Relaxed structures from a DFT study of these cases:
- MoO2Cl2 adsorbed on a full inhibitor layer of butanal (bound by butanal → C4H7O* + H*; 3.8 per nm²) on bare C54-TiSi2(001)
- the reaction MoO2Cl2 → MoOCl2* + O* at a full inhibitor layer of butanal (bound by butanal → C4H7O* + H*; 3.8 per nm²) on bare C54-TiSi2(001)
- MoO2Cl2 adsorbed on a full inhibitor layer of butanal (bound by butanal → C4H7O* + H*; 3.8 per nm²), less one molecule per cell, on bare C54-TiSi2(001)
- the reaction MoO2Cl2 → MoO2Cl* + Cl* at a full inhibitor layer of butanal (bound by butanal → C4H7O* + H*; 3.8 per nm²), less one molecule per cell, on bare C54-TiSi2(001)

They can include metastable forms and reference structures, such as a clean host or a free molecule. Learned potentials proposed many of the starting structures, and made any amorphous part.

A slab (C24Cl2H48MoO8Si64Ti32), relaxed in r2SCAN+rVV10 with the first 48 atoms held:
179
Lattice="12.5473 0 0 -1.763 12.492 0 0 0 25" pbc="T T F"
Si 4.962 0.254 6
Ti 2.242 0.781 6
Si 12.07 1.307 6
Si 9.447 1.816 6
Ti 6.727 2.342 6
Si 4.008 2.869 6
Si 1.384 3.377 6
Ti 11.212 3.904 6
Si 8.493 4.43 6
Si 5.869 4.939 6
Ti 3.15 5.465 6
Si 0.43 5.992 6
Si 10.354 6.5 6
Ti 7.634 7.027 6
Si 4.915 7.553 6
Si 2.292 8.062 6
Ti -0.428 8.588 6
Si 9.4 9.115 6
Si 6.776 9.623 6
Ti 4.057 10.15 6
Si 1.338 10.676 6
Si -1.286 11.184 6
Ti 8.542 11.711 6
Si 5.822 12.238 6
Ti 0 0 8.127
Si 9.828 0.527 8.127
Si 7.204 1.035 8.127
Ti 4.485 1.562 8.127
Si 1.765 2.088 8.127
Si 11.689 2.596 8.127
Ti 8.97 3.123 8.127
Si 6.25 3.65 8.127
Si 3.627 4.158 8.127
Ti 0.907 4.684 8.127
Si 10.735 5.211 8.127
Si 8.112 5.719 8.127
Ti 5.392 6.246 8.127
Si 2.673 6.773 8.127
Si 0.049 7.281 8.127
Ti 9.877 7.808 8.127
Si 7.158 8.334 8.127
Si 4.534 8.842 8.127
Ti 1.815 9.369 8.127
Si -0.905 9.896 8.127
Si 9.019 10.404 8.127
Ti 6.299 10.931 8.127
Si 3.58 11.457 8.127
Si 0.956 11.965 8.127
Si 3.595 0.512 10.236
Ti 7.172 4.672 10.236
Si 6.356 7.24 10.232
Si 0.911 1.041 10.26
Ti 10.789 1.566 10.252
Si 8.071 2.115 10.297
Si 5.417 2.604 10.276
Ti 2.701 3.095 10.266
Si -0.024 3.72 10.293
Si 9.853 4.14 10.251
Si 4.427 5.214 10.258
Si 1.775 5.863 10.266
Si 8.942 6.762 10.299
Ti 3.619 7.786 10.273
Si 0.928 8.366 10.308
Si 10.782 8.801 10.305
Ti 8.088 9.334 10.347
Si 5.405 9.919 10.288
Si 2.736 10.37 10.29
Ti 0.005 10.951 10.282
Si 9.88 11.487 10.275
Si 7.19 11.971 10.319
Ti 4.514 12.486 10.278
Ti 11.648 6.271 10.365
Si 2.275 4.514 12.15
Si 11.149 0.18 12.336
Si 5.727 1.355 12.337
Si 10.554 2.976 12.296
Si 6.714 5.932 12.333
Si 3.425 9.173 12.318
Si -0.264 12.473 12.344
Ti 0.577 2.465 12.358
Si 7.333 3.292 12.395
Si 4.296 6.572 12.415
Ti 5.924 8.567 12.402
Si 0.294 9.585 12.36
Ti 10.301 10.223 12.439
Si 7.723 10.801 12.417
Si 4.794 11.136 12.439
Ti 2.303 11.725 12.4
Ti 8.526 0.857 12.537
Si 3.209 1.73 12.451
Ti 4.859 3.984 12.495
Si 11.829 4.965 12.521
Ti 9.231 5.366 12.484
Si 11.333 7.714 12.481
Si 8.444 7.99 12.505
Ti 1.507 7.187 12.691
O 1.472 3.837 13.502
H 6.171 4.901 13.523
O 9.577 2.367 13.552
H 3.19 6.816 13.584
H 4.956 7.587 13.595
O 1.267 10.285 13.58
H 3.729 11.682 13.613
C -1.685 12.315 13.65
C 8.643 3.513 13.724
H 7.362 8.323 13.654
C 2.155 9.096 13.743
C 6.27 11.22 13.71
C 9.909 7.397 13.757
H -0.417 5.203 13.946
C 3.864 2.333 14.125
O 9.844 6.026 14.104
O 10.714 10.978 14.111
O 8.232 0.056 14.192
O 4.055 3.599 14.404
Mo 2.719 5.306 14.433
H 0.143 1.846 14.5
O 1.27 6.471 14.466
H 5.862 9.27 14.624
C 0.131 0.787 14.837
H 4.037 0.358 14.933
H 9.688 9.244 14.875
C 6.018 10.326 14.92
C 9.815 8.176 15.063
C 2.704 9.163 15.141
H 10.569 0.701 15.247
H 6.314 1.492 15.162
C 8.531 3.715 15.215
H 3.541 8.47 15.24
H 3.129 10.175 15.246
C 4.17 1.399 15.257
H 7.62 5.67 15.273
H 1.082 0.65 15.369
H -0.636 8.335 15.397
H 5.067 10.632 15.367
H 6.491 4.357 15.515
H 8.078 10.209 15.521
H 9.527 4.021 15.565
H 8.909 7.834 15.579
H 8.35 2.724 15.66
C 11.509 0.638 15.804
C 7.502 4.695 15.755
C 5.532 1.582 15.924
Cl 4.331 6.242 15.864
C 11.038 7.965 15.94
H 3.377 1.615 15.99
C 7.104 10.387 15.983
H 11.205 6.896 16.095
H 0.911 9.667 16.218
H 9.787 12.125 16.232
H 5.589 2.594 16.33
H 1.321 7.953 16.263
C 1.741 8.959 16.308
Cl 1.803 4.235 16.358
H 7.137 11.404 16.38
H 11.502 2.699 16.481
H 3.956 12.032 16.615
H 6.807 8.361 16.709
C 11.542 1.691 16.901
C 5.775 0.555 17.018
C 6.84 9.383 17.097
H 10.749 9.762 17.117
C 7.639 4.858 17.262
C 10.903 8.69 17.27
H 6.766 0.68 17.458
H -0.087 1.627 17.489
H 8.62 5.262 17.524
H 10.697 1.574 17.582
C 2.461 9.159 17.635
H 5.878 9.578 17.578
H 6.875 5.531 17.653
H 3.269 8.433 17.746
H 2.892 10.162 17.709
H 5.037 0.634 17.818
H 7.53 3.897 17.774
H 10.053 8.306 17.839
H -0.75 8.562 17.882
H 7.615 9.429 17.864
H 1.781 9.029 18.478

A slab (C24Cl2H48MoO8Si64Ti32), relaxed in r2SCAN+rVV10 with the first 48 atoms held:
179
Lattice="12.5473 0 0 -1.763 12.492 0 0 0 25" pbc="T T F"
Si 4.962 0.254 6
Ti 2.242 0.781 6
Si 12.07 1.307 6
Si 9.447 1.816 6
Ti 6.727 2.342 6
Si 4.008 2.869 6
Si 1.384 3.377 6
Ti 11.212 3.904 6
Si 8.493 4.43 6
Si 5.869 4.939 6
Ti 3.15 5.465 6
Si 0.43 5.992 6
Si 10.354 6.5 6
Ti 7.634 7.027 6
Si 4.915 7.553 6
Si 2.292 8.062 6
Ti -0.428 8.588 6
Si 9.4 9.115 6
Si 6.776 9.623 6
Ti 4.057 10.15 6
Si 1.338 10.676 6
Si -1.286 11.184 6
Ti 8.542 11.711 6
Si 5.822 12.238 6
Ti 0 0 8.127
Si 9.828 0.527 8.127
Si 7.204 1.035 8.127
Ti 4.485 1.562 8.127
Si 1.765 2.088 8.127
Si 11.689 2.596 8.127
Ti 8.97 3.123 8.127
Si 6.25 3.65 8.127
Si 3.627 4.158 8.127
Ti 0.907 4.684 8.127
Si 10.735 5.211 8.127
Si 8.112 5.719 8.127
Ti 5.392 6.246 8.127
Si 2.673 6.773 8.127
Si 0.049 7.281 8.127
Ti 9.877 7.808 8.127
Si 7.158 8.334 8.127
Si 4.534 8.842 8.127
Ti 1.815 9.369 8.127
Si -0.905 9.896 8.127
Si 9.019 10.404 8.127
Ti 6.299 10.931 8.127
Si 3.58 11.457 8.127
Si 0.956 11.965 8.127
Si 3.577 0.514 10.239
Ti 10.779 1.576 10.238
Si 9.843 4.159 10.231
Ti 7.166 4.672 10.231
Si 6.354 7.24 10.226
Si 9.87 11.472 10.24
Si 0.926 1.044 10.255
Si 8.074 2.112 10.294
Si 5.413 2.597 10.277
Ti 2.707 3.09 10.265
Si -0.01 3.712 10.308
Si 4.418 5.211 10.253
Si 1.78 5.853 10.272
Si 8.938 6.764 10.293
Ti 3.619 7.785 10.271
Si 0.923 8.361 10.308
Si 10.782 8.802 10.326
Si 5.403 9.924 10.286
Si 2.736 10.364 10.295
Ti -0.001 10.966 10.316
Si 7.199 11.971 10.338
Ti 4.512 12.487 10.284
Ti 11.646 6.272 10.36
Ti 8.09 9.329 10.352
Si 2.236 4.473 12.165
Si 11.236 0.167 12.27
Si 10.513 3.006 12.27
Si 6.712 5.93 12.329
Si 3.438 9.161 12.325
Si 5.725 1.354 12.352
Si 3.177 1.714 12.438
Ti 0.51 2.418 12.398
Si 7.33 3.287 12.383
Si 4.303 6.563 12.399
Ti 5.923 8.558 12.389
Si 0.3 9.557 12.362
Ti 10.319 10.263 12.426
Si 7.728 10.774 12.432
Ti 2.292 11.717 12.401
Ti 8.526 0.856 12.539
Ti 4.861 3.979 12.476
Si 11.824 4.972 12.512
Ti 9.228 5.362 12.464
Si 11.342 7.695 12.49
Si 8.432 7.977 12.511
Si 4.802 11.142 12.45
Si -0.358 12.455 12.487
Ti 1.503 7.167 12.699
O 9.585 2.361 13.547
O 1.487 3.803 13.531
H 6.18 4.882 13.508
H 3.198 6.798 13.563
H 4.937 7.608 13.581
O 1.292 10.262 13.562
H 3.723 11.668 13.615
C 8.638 3.496 13.711
H 7.354 8.33 13.66
C 2.171 9.067 13.741
C 6.292 11.235 13.728
C 9.9 7.371 13.758
H -0.389 5.191 13.933
C -1.312 11.84 14.008
C 3.893 2.311 14.088
O 9.867 5.987 14.082
O 8.295 0.061 14.209
H 11.97 1.986 14.207
O -1.449 10.533 14.185
O 4.094 3.58 14.375
Mo 2.782 5.293 14.429
O 1.318 6.433 14.482
H 5.827 9.302 14.647
H 4.001 0.338 14.915
H 9.581 9.156 14.947
C 6.009 10.353 14.942
C -0.03 1.641 15.118
H 1.001 1.997 15.071
C 9.75 8.091 15.094
C 12.453 0.131 15.178
H 6.301 1.326 15.234
C 4.153 1.378 15.234
C 8.516 3.703 15.2
H 7.601 5.656 15.237
C 2.692 9.138 15.15
H 3.525 8.443 15.268
H 3.118 10.149 15.263
H -0.707 8.27 15.449
H 5.064 10.69 15.383
H 9.662 12.288 15.373
H 6.478 4.345 15.503
H 8.326 2.713 15.643
H 9.51 4.005 15.555
H 8.851 7.684 15.575
H 8.06 10.183 15.552
C 7.489 4.687 15.733
Cl 4.424 6.262 15.806
C 5.494 1.53 15.946
H 3.344 1.621 15.943
C 10.966 7.889 15.982
C 7.09 10.391 16.011
H -1.269 12.277 16.04
H 11.139 6.821 16.137
H 11.826 3.384 16.198
H 1.271 7.932 16.223
H 0.878 9.65 16.191
H 10.763 1.964 16.333
C 11.801 2.298 16.287
H 5.599 2.567 16.273
C 1.699 8.933 16.292
Cl 2.002 4.259 16.44
H 7.147 11.408 16.407
H 6.753 8.372 16.735
H 3.727 12.04 16.82
C 5.607 0.588 17.134
C 6.801 9.394 17.124
H -0.251 2.038 17.225
C 7.635 4.871 17.236
H 10.654 9.681 17.161
C 10.814 8.609 17.313
H 8.615 5.289 17.485
H 6.58 0.681 17.619
H 6.867 5.542 17.624
C 2.39 9.104 17.639
H 5.838 9.606 17.598
H 2.829 10.1 17.743
H 7.54 3.916 17.761
H 3.188 8.368 17.755
H 4.837 0.799 17.88
H 9.96 8.221 17.874
H -0.844 8.486 17.933
H 7.57 9.426 17.897
H 1.689 8.965 18.464

A slab (C24Cl2H48MoO8Si64Ti32), relaxed in r2SCAN+rVV10 with the first 48 atoms held:
179
Lattice="12.5473 0 0 -1.763 12.492 0 0 0 25" pbc="T T F"
Si 4.962 0.254 6
Ti 2.242 0.781 6
Si 12.07 1.307 6
Si 9.447 1.816 6
Ti 6.727 2.342 6
Si 4.008 2.869 6
Si 1.384 3.377 6
Ti 11.212 3.904 6
Si 8.493 4.43 6
Si 5.869 4.939 6
Ti 3.15 5.465 6
Si 0.43 5.992 6
Si 10.354 6.5 6
Ti 7.634 7.027 6
Si 4.915 7.553 6
Si 2.292 8.062 6
Ti -0.428 8.588 6
Si 9.4 9.115 6
Si 6.776 9.623 6
Ti 4.057 10.15 6
Si 1.338 10.676 6
Si -1.286 11.184 6
Ti 8.542 11.711 6
Si 5.822 12.238 6
Ti 0 0 8.127
Si 9.828 0.527 8.127
Si 7.204 1.035 8.127
Ti 4.485 1.562 8.127
Si 1.765 2.088 8.127
Si 11.689 2.596 8.127
Ti 8.97 3.123 8.127
Si 6.25 3.65 8.127
Si 3.627 4.158 8.127
Ti 0.907 4.684 8.127
Si 10.735 5.211 8.127
Si 8.112 5.719 8.127
Ti 5.392 6.246 8.127
Si 2.673 6.773 8.127
Si 0.049 7.281 8.127
Ti 9.877 7.808 8.127
Si 7.158 8.334 8.127
Si 4.534 8.842 8.127
Ti 1.815 9.369 8.127
Si -0.905 9.896 8.127
Si 9.019 10.404 8.127
Ti 6.299 10.931 8.127
Si 3.58 11.457 8.127
Si 0.956 11.965 8.127
Si 3.575 0.51 10.233
Ti 10.781 1.574 10.237
Si 9.836 4.158 10.231
Ti 7.163 4.653 10.243
Si 6.34 7.248 10.229
Si 9.868 11.469 10.237
Si 0.928 1.046 10.252
Si 8.069 2.112 10.292
Si 5.417 2.593 10.282
Ti 2.708 3.089 10.265
Si -0.007 3.715 10.306
Si 4.421 5.215 10.261
Si 1.782 5.86 10.269
Si 8.944 6.771 10.295
Ti 3.624 7.782 10.28
Si 0.926 8.361 10.307
Si 10.78 8.803 10.324
Ti 8.09 9.338 10.342
Si 5.404 9.93 10.286
Si 2.735 10.366 10.292
Ti -0.002 10.965 10.312
Si 7.2 11.98 10.337
Ti 4.514 12.488 10.276
Ti 11.644 6.271 10.366
Si 2.226 4.49 12.16
Si 11.24 0.165 12.265
Si 5.737 1.336 12.338
Si 10.511 3.011 12.264
Si 6.717 6.003 12.265
Si 3.437 9.17 12.319
Si 3.177 1.717 12.423
Ti 0.507 2.421 12.389
Ti 5.921 8.586 12.399
Si 0.3 9.562 12.363
Ti 10.32 10.264 12.42
Si 7.732 10.775 12.425
Si 4.804 11.156 12.444
Ti 2.29 11.722 12.394
Ti 8.498 0.871 12.541
Si 7.271 3.321 12.493
Ti 4.835 3.973 12.469
Si 11.811 4.975 12.531
Ti 9.208 5.355 12.455
Si 4.35 6.546 12.453
Si 11.342 7.701 12.49
Si 8.43 8 12.508
Si -0.352 12.461 12.482
Ti 1.505 7.175 12.695
O 9.6 2.35 13.541
O 1.454 3.823 13.516
H 6.273 4.016 13.583
H 3.203 6.8 13.573
H 4.924 7.654 13.601
O 1.295 10.266 13.559
H 3.726 11.686 13.606
C 8.666 3.477 13.73
H 7.351 8.344 13.661
C 2.176 9.071 13.738
C 6.299 11.243 13.724
C 9.895 7.391 13.756
H -0.429 5.197 13.957
C -1.312 11.846 13.997
C 3.814 2.3 14.113
O 9.84 6.006 14.065
O 8.322 0.058 14.213
H 11.955 1.986 14.212
O -1.437 10.536 14.173
O 4.023 3.554 14.406
Mo 2.762 5.297 14.428
O 1.306 6.452 14.472
H 5.796 9.309 14.628
H 3.962 0.308 14.849
C 6.005 10.354 14.931
H 9.644 9.166 14.976
C -0.046 1.638 15.12
H 0.982 2.004 15.077
H 7.525 5.611 15.077
C 9.77 8.093 15.103
C 2.698 9.155 15.145
C 12.448 0.128 15.171
C 4.064 1.331 15.23
C 8.584 3.73 15.214
H 3.126 10.168 15.243
H 6.152 1.872 15.332
H 3.53 8.46 15.276
H 5.07 10.706 15.383
H 9.66 12.276 15.365
H 9.58 4.064 15.533
H -0.677 8.166 15.458
H 8.059 10.144 15.507
H 8.857 7.713 15.579
H 8.422 2.757 15.703
H 6.548 4.292 15.672
C 7.548 4.726 15.721
Cl 4.399 6.244 15.832
H 3.214 1.497 15.913
C 5.376 1.506 16.013
C 10.978 7.828 15.989
C 7.099 10.355 15.986
H -1.271 12.273 16.031
H 11.1 6.751 16.136
H 0.844 9.634 16.127
H 11.797 3.364 16.219
H 5.711 0.517 16.341
H 10.744 1.935 16.337
C 11.779 2.278 16.296
H 1.335 7.949 16.291
C 1.704 8.976 16.288
Cl 1.921 4.294 16.431
H 7.176 11.363 16.402
H 6.741 8.327 16.668
H 4.875 3.417 16.927
C 7.852 5.159 17.148
C 6.814 9.337 17.081
H -0.272 2.01 17.231
C 5.237 2.429 17.216
H 8.802 5.698 17.194
H 10.76 9.623 17.184
C 10.862 8.543 17.326
H 7.066 5.809 17.536
C 2.369 9.295 17.621
H 5.866 9.554 17.579
H 2.742 10.325 17.642
H 6.195 2.548 17.726
H 7.931 4.297 17.815
H 3.216 8.628 17.797
H 7.6 9.337 17.838
H 4.523 2.02 17.933
H 9.987 8.196 17.883
H -0.805 8.366 17.946
H 1.674 9.177 18.453

A slab (C24Cl2H48MoO8Si64Ti32), relaxed in r2SCAN+rVV10 with the first 48 atoms held:
179
Lattice="12.5473 0 0 -1.763 12.492 0 0 0 25" pbc="T T F"
Si 4.962 0.254 6
Ti 2.242 0.781 6
Si 12.07 1.307 6
Si 9.447 1.816 6
Ti 6.727 2.342 6
Si 4.008 2.869 6
Si 1.384 3.377 6
Ti 11.212 3.904 6
Si 8.493 4.43 6
Si 5.869 4.939 6
Ti 3.15 5.465 6
Si 0.43 5.992 6
Si 10.354 6.5 6
Ti 7.634 7.027 6
Si 4.915 7.553 6
Si 2.292 8.062 6
Ti -0.428 8.588 6
Si 9.4 9.115 6
Si 6.776 9.623 6
Ti 4.057 10.15 6
Si 1.338 10.676 6
Si -1.286 11.184 6
Ti 8.542 11.711 6
Si 5.822 12.238 6
Ti 0 0 8.127
Si 9.828 0.527 8.127
Si 7.204 1.035 8.127
Ti 4.485 1.562 8.127
Si 1.765 2.088 8.127
Si 11.689 2.596 8.127
Ti 8.97 3.123 8.127
Si 6.25 3.65 8.127
Si 3.627 4.158 8.127
Ti 0.907 4.684 8.127
Si 10.735 5.211 8.127
Si 8.112 5.719 8.127
Ti 5.392 6.246 8.127
Si 2.673 6.773 8.127
Si 0.049 7.281 8.127
Ti 9.877 7.808 8.127
Si 7.158 8.334 8.127
Si 4.534 8.842 8.127
Ti 1.815 9.369 8.127
Si -0.905 9.896 8.127
Si 9.019 10.404 8.127
Ti 6.299 10.931 8.127
Si 3.58 11.457 8.127
Si 0.956 11.965 8.127
Ti 2.7 3.142 10.246
Si 0.005 3.643 10.225
Ti 7.166 4.681 10.23
Ti -0.873 6.245 10.234
Si 6.3 7.247 10.226
Si 10.771 8.799 10.218
Si 3.592 0.521 10.27
Si 0.891 1.052 10.324
Ti 10.789 1.575 10.319
Si 8.052 2.155 10.293
Si 9.853 4.185 10.266
Si 4.444 5.202 10.268
Si 1.883 5.72 10.261
Si 8.941 6.799 10.277
Ti 3.606 7.764 10.252
Si 0.915 8.355 10.271
Ti 8.042 9.362 10.316
Si 5.371 9.933 10.272
Si 2.712 10.386 10.323
Ti -0.01 10.966 10.317
Si 9.868 11.475 10.343
Ti 4.512 12.485 10.308
Si 5.377 2.589 10.368
Si 7.198 11.978 10.356
Si 2.985 1.71 12.3
Si 10.613 3.183 12.329
Si 2.274 4.492 12.34
Si -0.211 5.016 12.294
Si 6.748 5.975 12.28
Si 11.409 7.61 12.33
Ti 5.784 8.544 12.349
Si 3.334 9.111 12.313
Si 6.042 1.354 12.406
Ti 9.433 5.527 12.437
Si 4.026 6.51 12.445
Ti 1.438 7.125 12.424
Si 0.27 9.56 12.357
Ti 10.195 9.904 12.417
Si 7.692 10.787 12.439
Si 4.754 11.061 12.434
Si 11.179 0.128 12.485
Ti 8.647 0.979 12.535
Si 7.387 3.426 12.46
Si 8.198 7.981 12.462
Ti 2.242 11.763 12.493
Si -0.359 12.422 12.47
Ti 0.561 2.549 12.554
Ti 4.867 4.017 12.643
H 6.196 5.121 13.503
H 0.192 6.033 13.481
H 2.854 6.761 13.546
H 4.87 7.438 13.545
O 3.866 2.331 13.629
O 9.619 2.515 13.554
O 10.483 6.853 13.589
H 7.116 8.348 13.611
O 1.25 10.172 13.605
H 3.659 11.391 13.579
C 4.711 1.047 13.723
C 8.8 3.77 13.684
C 9.608 8.049 13.683
C 2.051 8.882 13.711
C 6.221 11.125 13.732
C -1.681 12.118 13.875
O 10.68 10.74 13.986
O 8.16 0.004 14.052
O 0.694 2.544 14.368
Mo 1.959 3.885 14.818
H 6.033 9.267 14.845
Cl 4.244 4.882 15.028
C 5.936 10.35 15.018
H 7.767 5.986 15.067
C 9.371 8.396 15.128
C 2.54 8.782 15.135
C 4.99 0.774 15.186
C 8.837 4.107 15.163
H 3.325 8.02 15.182
H 8.924 9.392 15.151
C 0.132 0.144 15.323
H 11.212 1.707 15.335
H 4.887 10.503 15.298
H 3.729 12.299 15.266
H 6.815 1.882 15.372
H 9.849 4.468 15.407
O 1.091 5.193 15.387
H 3.011 9.74 15.405
H 10.539 0.104 15.532
H 0.953 0.83 15.506
H -1.154 8.971 15.493
H 6.811 4.635 15.62
H 8.621 7.72 15.564
H 4.035 0.673 15.713
H 8.733 3.158 15.709
C 7.802 5.086 15.693
C 11.374 0.747 15.828
C 5.857 1.808 15.9
H 5.373 2.784 15.855
H 0.901 7.596 15.856
H 7.858 10.719 15.933
H -1.412 11.727 15.894
C 10.624 8.382 15.992
H 11.008 7.36 16.069
C 1.474 8.468 16.18
H 0.78 9.311 16.244
C 6.801 10.755 16.207
H 6.594 11.801 16.447
Cl 2.541 2.673 16.75
C 8.088 5.47 17.137
H 9.063 5.955 17.232
H 6.785 8.825 17.198
C 11.378 0.943 17.337
H 10.01 9.987 17.309
H 6.549 0.436 17.435
C 6.089 1.425 17.354
C 10.351 8.951 17.376
C 6.538 9.868 17.415
H 7.328 6.151 17.524
H 2.752 7.325 17.499
C 2.1 8.202 17.541
H 12.197 1.598 17.641
H 10.442 1.39 17.68
H 5.485 9.904 17.705
H 8.098 4.584 17.777
H 5.143 1.401 17.9
H 6.744 2.14 17.855
H 9.574 8.381 17.894
H 2.699 9.053 17.876
H 9.741 12.482 17.86
H 11.248 8.933 17.998
H 1.338 8.012 18.299
H 7.133 10.182 18.274

A slab (C24Cl2H48MoO8Si64Ti32), relaxed in r2SCAN+rVV10 with the first 48 atoms held:
179
Lattice="12.5473 0 0 -1.763 12.492 0 0 0 25" pbc="T T F"
Si 4.962 0.254 6
Ti 2.242 0.781 6
Si 12.07 1.307 6
Si 9.447 1.816 6
Ti 6.727 2.342 6
Si 4.008 2.869 6
Si 1.384 3.377 6
Ti 11.212 3.904 6
Si 8.493 4.43 6
Si 5.869 4.939 6
Ti 3.15 5.465 6
Si 0.43 5.992 6
Si 10.354 6.5 6
Ti 7.634 7.027 6
Si 4.915 7.553 6
Si 2.292 8.062 6
Ti -0.428 8.588 6
Si 9.4 9.115 6
Si 6.776 9.623 6
Ti 4.057 10.15 6
Si 1.338 10.676 6
Si -1.286 11.184 6
Ti 8.542 11.711 6
Si 5.822 12.238 6
Ti 0 0 8.127
Si 9.828 0.527 8.127
Si 7.204 1.035 8.127
Ti 4.485 1.562 8.127
Si 1.765 2.088 8.127
Si 11.689 2.596 8.127
Ti 8.97 3.123 8.127
Si 6.25 3.65 8.127
Si 3.627 4.158 8.127
Ti 0.907 4.684 8.127
Si 10.735 5.211 8.127
Si 8.112 5.719 8.127
Ti 5.392 6.246 8.127
Si 2.673 6.773 8.127
Si 0.049 7.281 8.127
Ti 9.877 7.808 8.127
Si 7.158 8.334 8.127
Si 4.534 8.842 8.127
Ti 1.815 9.369 8.127
Si -0.905 9.896 8.127
Si 9.019 10.404 8.127
Ti 6.299 10.931 8.127
Si 3.58 11.457 8.127
Si 0.956 11.965 8.127
Ti 2.703 3.13 10.235
Si 0.006 3.634 10.231
Ti 7.158 4.687 10.228
Ti -0.863 6.243 10.228
Si 6.308 7.252 10.217
Si 10.77 8.803 10.218
Ti 6.273 0.002 10.316
Si 3.587 0.515 10.264
Si 0.886 1.055 10.327
Ti 10.78 1.583 10.333
Si 8.049 2.159 10.296
Si 9.864 4.188 10.265
Si 4.437 5.196 10.274
Si 1.881 5.716 10.259
Si 8.946 6.799 10.272
Ti 3.608 7.761 10.254
Si 0.916 8.356 10.272
Ti 8.046 9.361 10.316
Si 5.372 9.935 10.268
Si 2.717 10.381 10.321
Ti -0.011 10.964 10.318
Si 9.865 11.48 10.35
Si 5.374 2.586 10.38
Si 7.197 11.979 10.356
Si 2.975 1.699 12.291
Si 2.286 4.467 12.307
Si -0.231 5.005 12.292
Si 6.736 5.985 12.276
Si 11.423 7.613 12.303
Ti 5.785 8.545 12.342
Si 3.34 9.106 12.318
Si 6.027 1.343 12.446
Si 10.586 3.154 12.358
Si 7.387 3.414 12.427
Ti 9.441 5.529 12.435
Si 4.053 6.52 12.444
Ti 1.445 7.116 12.419
Si 0.269 9.556 12.36
Ti 10.193 9.906 12.43
Si 7.69 10.786 12.441
Si 4.759 11.063 12.427
Si 11.176 0.128 12.495
Ti 8.638 0.969 12.533
Si 8.195 7.984 12.456
Ti 2.225 11.752 12.478
Si -0.377 12.411 12.472
Ti 0.559 2.551 12.588
Ti 4.863 4.035 12.69
H 6.272 5.144 13.536
H 0.202 5.973 13.49
H 2.879 6.742 13.531
H 3.662 11.379 13.549
O 3.832 2.316 13.645
O 9.599 2.513 13.634
C 8.833 3.775 13.586
O 10.515 6.882 13.57
H 4.856 7.482 13.562
H 7.115 8.352 13.607
O 1.256 10.167 13.602
C 4.66 1.02 13.723
C 9.593 8.031 13.689
C 2.052 8.872 13.704
C 6.22 11.128 13.734
C -1.693 12.106 13.888
O 10.639 10.733 14.017
O 8.165 0.002 14.062
O 0.698 2.606 14.4
Mo 2.116 3.827 14.781
H 8.55 5.542 14.766
H 5.996 9.27 14.841
C 8.928 4.512 14.896
C 5.918 10.354 15.017
Cl 4.455 4.745 15.085
C 9.302 8.308 15.14
C 2.506 8.744 15.137
C 4.756 0.614 15.178
H 9.988 4.598 15.178
H 3.264 7.957 15.199
H 8.813 9.283 15.191
H 3.292 12.057 15.248
C 0.142 0.151 15.327
O 1.38 5.247 15.26
H 4.87 10.529 15.291
H 11.203 1.695 15.357
H 2.999 9.683 15.434
H 0.951 0.856 15.483
H 8.564 7.585 15.528
H 10.552 0.083 15.563
H 3.749 0.666 15.607
H 6.705 1.404 15.563
H -1.265 8.956 15.587
C 11.383 0.737 15.848
H 7.094 3.843 15.792
H 0.803 7.609 15.78
H 7.839 10.714 15.94
H -1.376 11.745 15.906
C 5.718 1.433 16.034
C 10.531 8.307 16.038
H 5.385 2.472 16.055
C 8.153 3.881 16.055
H 10.96 7.301 16.073
C 1.395 8.453 16.141
H 8.494 2.846 16.166
H 0.731 9.32 16.194
C 6.782 10.741 16.214
H 6.57 11.781 16.474
Cl 2.538 2.649 16.788
H 6.774 8.794 17.172
H 7.99 5.68 17.252
C 11.404 0.933 17.357
C 8.351 4.653 17.35
C 10.204 8.79 17.443
C 6.517 9.831 17.404
H 9.813 9.81 17.422
C 5.798 0.886 17.451
H 2.573 7.233 17.486
C 1.959 8.136 17.519
H 4.349 12.33 17.45
H 12.221 1.597 17.65
H 9.406 4.693 17.63
H 10.468 1.369 17.714
H 5.461 9.852 17.686
H 4.827 0.946 17.946
H 9.451 8.155 17.917
H 2.58 8.955 17.891
H 9.785 12.473 17.877
H 6.516 1.447 18.054
H 11.091 8.785 18.079
H 7.802 4.188 18.171
H 1.162 7.968 18.246
H 7.101 10.134 18.274
